Relaxed structures: Pm-3m Ti3AlC(100) on Pmmn Cu3Al(021)

5 cells of Ti3AlC(100) on 2 of Cu3Al(021), with [010] along [100]; the film is strained by +0.3% and −0.7% in the plane and +0.3% along its normal. The learned potential PET-MAD placed the film on the substrate, for up to three pairs of terminations. DFT then relaxed up to 6 Å on each side of the interface, with the rest of the substrate held and the rest of the film rigid, and the same atoms of each slab alone.

The interface (39 Al, 15 C, 72 Cu and 45 Ti atoms), relaxed in r2SCAN+rVV10:
171
Lattice="4.1751 0 0 0 20.679 0 0 0 38.4" pbc="T T F"
Cu 4.172 0.77 7.238
Cu 4.171 3.38 7.204
Cu 4.174 5.961 7.214
Al 4.172 8.54 7.16
Cu 4.172 11.11 7.238
Cu 4.171 13.719 7.204
Cu 4.174 16.3 7.214
Al 4.172 18.88 7.16
Al 2.085 2.066 7.693
Al 2.085 12.405 7.693
Cu 2.086 4.665 7.797
Cu 2.086 7.238 7.782
Cu 2.086 9.826 7.784
Cu 2.086 15.005 7.797
Cu 2.086 17.578 7.782
Cu 2.086 20.165 7.784
Al 4.175 4.668 9.323
Al 4.175 15.007 9.323
Cu 4.175 2.072 9.357
Cu 4.175 7.252 9.364
Cu 0 9.828 9.354
Cu 4.175 12.411 9.357
Cu 4.175 17.592 9.364
Cu 0 20.168 9.354
Cu 2.087 0.798 10.014
Cu 2.087 3.353 10.008
Cu 2.088 5.961 10.028
Al 2.088 8.536 10.018
Cu 2.087 11.137 10.014
Cu 2.087 13.693 10.008
Cu 2.088 16.301 10.028
Al 2.088 18.876 10.018
Al 0 0.792 11.527
Cu 4.174 3.371 11.517
Cu 0 5.952 11.518
Cu 0.001 8.538 11.533
Al 0 11.132 11.527
Cu 4.174 13.711 11.517
Cu 0 16.292 11.518
Cu 0.001 18.877 11.533
Cu 2.088 2.098 12.215
Al 2.088 4.684 12.219
Cu 2.088 7.272 12.222
Cu 2.088 9.842 12.226
Cu 2.088 12.438 12.215
Al 2.088 15.023 12.219
Cu 2.088 17.612 12.222
Cu 2.088 20.182 12.226
Cu 0 2.045 13.714
Cu 0 4.616 13.717
Al 0 7.204 13.72
Cu 0 9.79 13.725
Cu 0 12.385 13.714
Cu 0 14.955 13.717
Al 0 17.544 13.72
Cu 0 20.129 13.725
Al 2.087 0.777 14.432
Cu 2.087 3.354 14.434
Cu 2.088 5.939 14.422
Cu 2.087 8.52 14.433
Al 2.087 11.088 14.41
Cu 2.087 13.704 14.413
Cu 2.087 18.85 14.404
Cu 2.087 16.262 14.472
Cu 0 0.767 15.931
Cu 0 5.932 15.94
Cu 0 8.535 15.932
Cu 0 11.053 15.932
Al 0 13.72 15.942
Cu 0 18.83 15.935
Al 0 3.303 15.971
Cu 0 16.257 15.966
Cu 2.087 4.635 16.57
Cu 2.087 12.376 16.557
Cu 2.087 20.148 16.589
Cu 2.087 2.023 16.704
Al 2.087 7.253 16.653
Cu 2.087 9.792 16.656
Cu 2.087 14.996 16.671
Al 2.087 17.538 16.691
Cu 0 4.662 18.12
Cu 4.175 12.357 18.06
Al 0 20.167 18.063
Cu 0 7.23 18.18
Cu 0 17.525 18.226
Al 4.175 9.799 18.307
Cu 4.175 14.991 18.311
Cu 0 2.052 18.46
Cu 2.087 5.926 18.734
Cu 2.087 11.129 18.738
Al 2.087 13.601 18.725
Al 2.088 3.441 18.79
Cu 2.087 18.892 18.77
Cu 2.087 0.694 18.893
Cu 2.087 8.461 19.045
Cu 2.087 16.3 19.071
Ti 4.174 12.45 20.701
Ti 4.175 4.107 20.761
Ti 4.174 8.113 20.793
Ti 4.174 16.527 20.814
Ti 4.173 20.553 20.779
Al 2.087 10.214 20.948
Al 2.086 1.965 21.004
Al 2.087 6.153 21.074
Al 2.087 14.541 21.088
Al 2.086 18.493 21.081
C 4.174 12.347 22.837
Ti 4.174 1.998 22.926
Ti 2.087 4.045 22.935
C 4.174 4.059 22.882
Ti 4.174 6.135 22.943
Ti 2.087 8.223 22.924
C 4.175 8.211 22.895
Ti 4.174 10.276 22.878
Ti 2.087 12.329 22.89
Ti 4.174 14.416 22.949
C 4.174 16.477 22.911
Ti 2.087 20.621 22.945
C 4.174 20.615 22.884
Ti 2.087 16.497 22.988
Ti 4.174 18.547 22.957
Al 2.087 2.001 25.002
Ti 4.174 4.063 24.985
Al 2.087 6.139 24.995
Ti 4.174 8.223 24.984
Al 2.087 10.281 24.986
Ti 4.174 12.322 24.967
Al 2.087 14.396 24.999
Ti 4.174 16.479 24.998
Al 2.087 18.555 25.012
Ti 4.174 20.623 24.987
Ti 0.002 2.004 27.06
Ti 2.084 4.07 27.062
C 4.172 4.072 27.072
Ti 0.002 6.14 27.06
Ti 2.084 8.206 27.062
C 4.172 8.208 27.072
Ti 0.002 10.276 27.06
Ti 2.084 12.341 27.062
C 4.172 12.343 27.072
Ti 0.002 14.411 27.06
Ti 2.084 16.477 27.062
C 4.172 16.479 27.072
Ti 0.002 18.547 27.06
Ti 2.084 20.613 27.062
C 4.172 20.615 27.072
Ti 4.174 4.073 29.13
Ti 4.174 8.209 29.13
Ti 4.174 12.345 29.13
Ti 4.174 16.481 29.13
Ti 4.174 20.616 29.13
Al 2.087 2.007 29.161
Al 2.087 6.143 29.161
Al 2.087 10.278 29.161
Al 2.087 14.414 29.161
Al 2.087 18.55 29.161
Ti 4.174 2.004 31.062
Ti 2.088 4.073 31.066
Ti 4.174 6.139 31.062
Ti 2.088 8.209 31.066
Ti 4.174 10.275 31.062
Ti 2.088 12.345 31.066
Ti 4.174 14.411 31.062
Ti 2.088 16.481 31.066
Ti 4.174 18.547 31.062
Ti 2.088 20.617 31.066
C 0.001 4.073 31.352
C 0.001 8.208 31.352
C 0.001 12.344 31.352
C 0.001 16.48 31.352
C 0.001 20.616 31.352

The strained slab of Pm-3m Ti3AlC(100) alone (15 Al, 15 C and 45 Ti atoms), relaxed in r2SCAN+rVV10:
75
Lattice="4.1751 0 0 0 20.679 0 0 0 24" pbc="T T F"
Ti 4.172 4.076 6.728
Ti 4.172 8.212 6.728
Ti 4.172 12.348 6.728
Ti 4.172 16.484 6.728
Ti 4.172 20.619 6.728
Al 2.085 2.009 6.833
Al 2.085 6.144 6.833
Al 2.085 10.28 6.833
Al 2.085 14.416 6.833
Al 2.085 18.552 6.833
Ti 4.173 2.008 8.781
Ti 2.084 4.076 8.783
C 4.171 4.076 8.778
Ti 4.173 6.144 8.781
Ti 2.084 8.212 8.783
C 4.171 8.212 8.778
Ti 4.173 10.28 8.781
Ti 2.084 12.348 8.783
C 4.171 12.348 8.778
Ti 4.173 14.415 8.781
Ti 2.084 16.484 8.783
C 4.171 16.483 8.778
Ti 4.173 18.551 8.781
Ti 2.084 20.619 8.783
C 4.171 20.619 8.778
Ti 4.173 4.076 10.85
Ti 4.173 8.211 10.85
Ti 4.173 12.347 10.85
Ti 4.173 16.483 10.85
Ti 4.173 20.619 10.85
Al 2.084 2.008 10.87
Al 2.084 6.144 10.87
Al 2.084 10.279 10.87
Al 2.084 14.415 10.87
Al 2.084 18.551 10.87
Ti 0 2.009 12.932
Ti 2.082 4.075 12.933
C 4.17 4.077 12.944
Ti 0 6.145 12.932
Ti 2.082 8.21 12.933
C 4.17 8.213 12.944
Ti 0 10.28 12.932
Ti 2.082 12.346 12.933
C 4.17 12.348 12.944
Ti 0 14.416 12.932
Ti 2.082 16.482 12.933
C 4.17 16.484 12.944
Ti 0 18.552 12.932
Ti 2.082 20.618 12.933
C 4.17 20.62 12.944
Al 2.084 2.012 15.032
Ti 4.172 4.078 15.001
Al 2.084 6.147 15.032
Ti 4.172 8.214 15.001
Al 2.084 10.283 15.032
Ti 4.172 12.35 15.001
Al 2.084 14.419 15.032
Ti 4.172 16.485 15.001
Al 2.084 18.555 15.032
Ti 4.172 20.621 15.001
Ti 4.172 2.009 16.934
Ti 2.085 4.078 16.938
Ti 4.172 6.144 16.934
Ti 2.085 8.214 16.938
Ti 4.172 10.28 16.934
Ti 2.085 12.35 16.938
Ti 4.172 14.416 16.934
Ti 2.085 16.486 16.938
Ti 4.172 18.552 16.934
Ti 2.085 20.621 16.938
C 4.173 4.077 17.224
C 4.173 8.213 17.224
C 4.173 12.349 17.224
C 4.173 16.485 17.224
C 4.173 20.62 17.224

The interface (39 Al, 15 C, 72 Cu and 45 Ti atoms), relaxed in r2SCAN+rVV10:
171
Lattice="4.1751 0 0 0 20.679 0 0 0 38.4" pbc="T T F"
Al 4.172 8.54 7.207
Al 4.172 18.88 7.207
Cu 4.172 0.77 7.286
Cu 4.171 3.38 7.252
Cu 4.174 5.961 7.262
Cu 4.172 11.11 7.286
Cu 4.171 13.719 7.252
Cu 4.174 16.3 7.262
Al 2.085 2.066 7.741
Al 2.085 12.405 7.741
Cu 2.086 4.665 7.845
Cu 2.086 7.238 7.83
Cu 2.086 9.826 7.832
Cu 2.086 15.005 7.845
Cu 2.086 17.578 7.83
Cu 2.086 20.165 7.832
Cu 4.175 2.072 9.405
Al 4.175 4.668 9.371
Cu 4.175 7.252 9.412
Cu 0 9.828 9.402
Cu 4.175 12.411 9.405
Al 4.175 15.007 9.371
Cu 4.175 17.592 9.412
Cu 0 20.168 9.402
Cu 2.087 0.798 10.062
Cu 2.087 3.353 10.056
Cu 2.088 5.961 10.076
Al 2.088 8.536 10.066
Cu 2.087 11.137 10.062
Cu 2.087 13.693 10.056
Cu 2.088 16.301 10.076
Al 2.088 18.876 10.066
Al 0 0.792 11.574
Cu 4.174 3.371 11.565
Cu 0 5.952 11.565
Cu 0.001 8.538 11.581
Al 0 11.132 11.574
Cu 4.174 13.711 11.565
Cu 0 16.292 11.565
Cu 0.001 18.877 11.581
Cu 2.088 2.098 12.262
Al 2.088 4.684 12.267
Cu 2.088 7.272 12.27
Cu 2.088 9.842 12.273
Cu 2.088 12.438 12.262
Al 2.088 15.023 12.267
Cu 2.088 17.612 12.27
Cu 2.088 20.182 12.273
Cu 0 2.045 13.762
Cu 0 4.616 13.765
Al 0 7.204 13.768
Cu 0 9.79 13.773
Cu 0 12.385 13.762
Cu 0 14.955 13.765
Al 0 17.544 13.768
Cu 0 20.129 13.773
Cu 2.088 8.526 14.441
Al 2.088 0.769 14.457
Cu 2.088 3.398 14.465
Cu 2.088 5.891 14.473
Al 2.088 11.145 14.462
Cu 2.088 13.688 14.484
Cu 2.088 16.272 14.483
Cu 2.088 18.831 14.456
Cu 0.001 0.729 16.012
Al 0.001 3.393 15.987
Cu 0.001 5.867 15.987
Cu 0.001 8.551 16.021
Cu 0.001 11.142 15.995
Al 0.001 13.653 15.994
Cu 0.001 16.308 15.972
Cu 0.001 18.827 15.998
Cu 2.089 2.145 16.554
Al 2.089 7.145 16.556
Cu 2.089 9.911 16.566
Cu 2.089 14.97 16.598
Cu 2.089 20.069 16.567
Cu 2.088 12.382 16.827
Al 2.089 17.571 16.757
Cu 2.089 4.662 16.865
Cu 0.003 2.072 18.137
Cu 0.003 7.162 18.14
Cu 0.003 15.03 18.064
Al 0.003 9.872 18.234
Al 0.003 20.143 18.279
Cu 2.091 0.759 18.438
Cu 2.091 8.53 18.43
Cu 0.003 17.525 18.555
Cu 0.004 4.621 18.842
Cu 0.003 12.51 18.785
Al 2.091 13.865 18.834
Cu 2.091 16.245 18.762
Al 2.091 3.174 18.943
Cu 2.091 6.109 19.029
Cu 2.091 18.904 19.034
Cu 2.091 11.051 19.06
Ti 0.005 14.931 20.71
Ti 2.093 0.439 20.83
Ti 0.005 2.506 20.831
Ti 0.005 6.678 20.826
Ti 2.093 8.719 20.798
C 2.092 14.872 20.811
C 2.092 2.544 20.94
Ti 0.005 19.016 20.94
C 2.093 6.643 20.983
Ti 0.005 10.762 20.961
C 2.092 10.769 21.036
C 2.092 19.061 21.018
Ti 2.093 17.009 21.053
Ti 2.093 4.598 21.195
Ti 2.093 12.806 21.199
Al 0.006 0.455 23.012
Al 0.006 8.7 23.032
Ti 2.094 14.961 23.015
Al 0.006 16.97 23.029
Ti 2.094 2.426 23.051
Al 0.006 4.588 23.072
Ti 2.094 6.768 23.067
Ti 2.094 10.653 23.098
Al 0.006 12.869 23.07
Ti 2.094 19.118 23.084
C 2.094 2.518 25.13
Ti 2.094 4.584 25.058
C 2.094 6.649 25.135
C 2.094 10.791 25.149
Ti 2.094 12.856 25.071
Ti 0.006 14.936 25.148
C 2.093 14.925 25.119
Ti 2.094 16.994 25.12
C 2.093 19.058 25.142
Ti 2.094 0.449 25.196
Ti 0.006 2.491 25.153
Ti 0.006 6.677 25.168
Ti 2.094 8.717 25.223
Ti 0.006 10.757 25.163
Ti 0.006 19.079 25.161
Al 0.005 0.45 27.212
Ti 2.095 2.517 27.221
Al 0.005 4.586 27.212
Ti 2.095 6.652 27.221
Al 0.005 8.722 27.212
Ti 2.095 10.788 27.221
Al 0.005 12.858 27.212
Ti 2.095 14.924 27.221
Al 0.005 16.994 27.212
Ti 2.095 19.06 27.221
Ti 2.095 0.447 29.291
Ti 0.005 2.515 29.287
C 2.093 2.515 29.298
Ti 2.095 4.583 29.291
Ti 0.005 6.651 29.287
C 2.093 6.651 29.298
Ti 2.095 8.719 29.291
Ti 0.005 10.787 29.287
C 2.093 10.786 29.298
Ti 2.095 12.854 29.291
Ti 0.005 14.923 29.287
C 2.093 14.922 29.298
Ti 2.095 16.99 29.291
Ti 0.005 19.058 29.287
C 2.093 19.058 29.298
Al 0.008 0.45 31.234
Al 0.008 4.586 31.234
Al 0.008 8.722 31.234
Al 0.008 12.857 31.234
Al 0.008 16.993 31.234
Ti 2.091 2.517 31.314
Ti 2.091 6.653 31.314
Ti 2.091 10.789 31.314
Ti 2.091 14.925 31.314
Ti 2.091 19.061 31.314

The strained slab of Pm-3m Ti3AlC(100) alone (15 Al, 15 C and 45 Ti atoms), relaxed in r2SCAN+rVV10:
75
Lattice="4.1751 0 0 0 20.679 0 0 0 24" pbc="T T F"
C 2.099 2.544 6.715
C 2.099 6.68 6.715
C 2.099 10.815 6.715
C 2.099 14.951 6.715
C 2.099 19.087 6.715
Ti 2.099 0.476 7.024
Ti 0.011 2.544 7.016
Ti 2.099 4.612 7.024
Ti 0.011 6.68 7.016
Ti 2.099 8.747 7.024
Ti 0.011 10.815 7.016
Ti 2.099 12.883 7.024
Ti 0.011 14.951 7.016
Ti 2.099 17.019 7.024
Ti 0.011 19.087 7.016
Al 0.011 0.476 8.949
Al 0.011 4.612 8.949
Al 0.011 8.747 8.949
Al 0.011 12.883 8.949
Al 0.011 17.019 8.949
Ti 2.099 2.544 8.956
Ti 2.099 6.68 8.956
Ti 2.099 10.815 8.956
Ti 2.099 14.951 8.956
Ti 2.099 19.087 8.956
Ti 2.099 0.476 11.046
Ti 0.011 2.544 11.047
C 2.098 2.544 11.039
Ti 2.099 4.612 11.046
Ti 0.011 6.68 11.047
C 2.098 6.68 11.039
Ti 2.099 8.747 11.046
Ti 0.011 10.815 11.047
C 2.098 10.815 11.039
Ti 2.099 12.883 11.046
Ti 0.011 14.951 11.047
C 2.098 14.951 11.039
Ti 2.099 17.019 11.046
Ti 0.011 19.087 11.047
C 2.098 19.087 11.039
Al 0.011 0.477 13.12
Ti 2.1 2.543 13.128
Al 0.011 4.613 13.12
Ti 2.1 6.679 13.128
Al 0.011 8.749 13.12
Ti 2.1 10.815 13.128
Al 0.011 12.884 13.12
Ti 2.1 14.95 13.128
Al 0.011 17.02 13.12
Ti 2.1 19.086 13.128
Ti 2.101 0.473 15.198
Ti 0.01 2.542 15.194
C 2.098 2.542 15.205
Ti 2.101 4.609 15.198
Ti 0.01 6.678 15.194
C 2.098 6.677 15.205
Ti 2.101 8.745 15.198
Ti 0.01 10.813 15.194
C 2.098 10.813 15.205
Ti 2.101 12.881 15.198
Ti 0.01 14.949 15.194
C 2.098 14.949 15.205
Ti 2.101 17.017 15.198
Ti 0.01 19.085 15.194
C 2.098 19.085 15.205
Al 0.013 0.477 17.142
Al 0.013 4.612 17.142
Al 0.013 8.748 17.142
Al 0.013 12.884 17.142
Al 0.013 17.02 17.142
Ti 2.096 2.544 17.222
Ti 2.096 6.68 17.222
Ti 2.096 10.816 17.222
Ti 2.096 14.951 17.222
Ti 2.096 19.087 17.222
